Relaxed structures from a DFT study of the reaction C2H4(g) → C2H4* (addition to dangling bonds; one C atom bonds to each site) at the two atoms of one dimer (bare Ge and bare Ge) on clean Si(001)-2×1

They can include metastable forms and reference structures, such as a clean host or a free molecule. Learned potentials proposed many of the starting structures, and made any amorphous part.

A slab (C2Ge2H36Si110), relaxed in r2SCAN+rVV10 with the first 64 atoms held:
150
Lattice="15.3748 0 0 0 15.3748 0 0 0 25" pbc="T T F"
H 1.922 0.789 6
H 5.766 0.789 6
H 9.609 0.789 6
H 13.453 0.789 6
H 1.922 3.055 6
H 5.766 3.055 6
H 9.609 3.055 6
H 13.453 3.055 6
H 1.922 4.633 6
H 5.766 4.633 6
H 9.609 4.633 6
H 13.453 4.633 6
H 1.922 6.899 6
H 5.766 6.899 6
H 9.609 6.899 6
H 13.453 6.899 6
H 1.922 8.476 6
H 5.766 8.476 6
H 9.609 8.476 6
H 13.453 8.476 6
H 1.922 10.742 6
H 5.766 10.742 6
H 9.609 10.742 6
H 13.453 10.742 6
H 1.922 12.32 6
H 5.766 12.32 6
H 9.609 12.32 6
H 13.453 12.32 6
H 1.922 14.586 6
H 5.766 14.586 6
H 9.609 14.586 6
H 13.453 14.586 6
Si 1.922 1.922 6.968
Si 5.766 1.922 6.968
Si 9.609 1.922 6.968
Si 13.453 1.922 6.968
Si 1.922 5.766 6.968
Si 5.766 5.766 6.968
Si 9.609 5.766 6.968
Si 13.453 5.766 6.968
Si 1.922 9.609 6.968
Si 5.766 9.609 6.968
Si 9.609 9.609 6.968
Si 13.453 9.609 6.968
Si 1.922 13.453 6.968
Si 5.766 13.453 6.968
Si 9.609 13.453 6.968
Si 13.453 13.453 6.968
Si 0 1.922 8.327
Si 3.844 1.922 8.327
Si 7.687 1.922 8.327
Si 11.531 1.922 8.327
Si 0 5.766 8.327
Si 3.844 5.766 8.327
Si 7.687 5.766 8.327
Si 11.531 5.766 8.327
Si 0 9.609 8.327
Si 3.844 9.609 8.327
Si 7.687 9.609 8.327
Si 11.531 9.609 8.327
Si 0 13.453 8.327
Si 3.844 13.453 8.327
Si 7.687 13.453 8.327
Si 11.531 13.453 8.327
Si 3.909 0 9.681
Si 7.674 0 9.686
Si 11.593 0 9.683
Si 15.357 0 9.686
Si 3.859 3.843 9.683
Si 7.631 3.845 9.687
Si 11.547 3.841 9.685
Si 15.31 3.842 9.68
Si 3.909 7.687 9.682
Si 7.668 7.687 9.683
Si 11.592 7.687 9.681
Si 15.354 7.687 9.685
Si 3.86 11.532 9.684
Si 7.632 11.53 9.687
Si 11.549 11.533 9.684
Si 15.311 11.533 9.68
Si 1.954 0 10.938
Si 9.641 -0.001 10.947
Si 1.889 3.843 10.939
Si 1.952 7.688 10.937
Si 9.635 7.686 10.937
Si 1.89 11.531 10.939
Si 9.588 3.849 10.953
Si 9.588 11.525 10.952
Si 5.795 0 11.14
Si 13.48 0.001 11.143
Si 5.736 3.841 11.136
Si 13.425 3.84 11.137
Si 5.793 7.688 11.143
Si 13.476 7.688 11.141
Si 5.738 11.533 11.137
Si 13.426 11.536 11.136
Si 1.921 1.921 12.266
Si 9.609 1.922 12.276
Si 1.916 5.767 12.264
Si 9.605 5.773 12.27
Si 1.919 9.608 12.265
Si 9.61 9.6 12.268
Si 1.921 13.453 12.266
Si 9.609 13.451 12.276
Si 5.765 1.921 12.547
Si 5.764 5.759 12.545
Si 13.438 5.76 12.542
Si 5.767 9.615 12.547
Si 13.441 9.617 12.539
Si 5.765 13.453 12.548
Si 13.447 1.921 12.552
Si 13.448 13.455 12.553
Si 3.738 1.815 13.801
Si 11.423 1.812 13.816
Si 0.104 2.024 13.802
Si 7.787 2.023 13.807
Si 7.805 5.636 13.763
Si 0.093 5.654 13.794
Si 3.734 5.872 13.796
Si 11.418 5.874 13.804
Si 3.736 9.505 13.798
Si 11.421 9.507 13.801
Si 0.095 9.72 13.794
Si 7.812 9.741 13.762
Si 0.105 13.348 13.801
Si 7.788 13.347 13.809
Si 3.738 13.562 13.801
Si 11.423 13.567 13.816
Si 0.998 -0.001 14.536
Si 8.671 -0.002 14.543
Si 2.852 3.843 14.533
Si 10.532 3.845 14.513
Si 0.968 7.687 14.527
Si 2.852 11.534 14.533
Si 10.533 11.534 14.513
Ge 8.464 7.685 14.829
Si 8.311 3.845 15.244
Si 8.313 11.527 15.249
Si 3.223 0.001 15.264
Si 10.893 0.002 15.272
Si 0.628 3.843 15.252
Si 3.192 7.688 15.251
Si 0.627 11.53 15.255
Ge 11.006 7.694 15.44
H 6.197 6.93 16.285
H 6.394 8.764 16.433
C 6.825 7.775 16.544
C 8.045 7.6 17.132
H 8.419 6.608 17.36
H 8.611 8.443 17.51
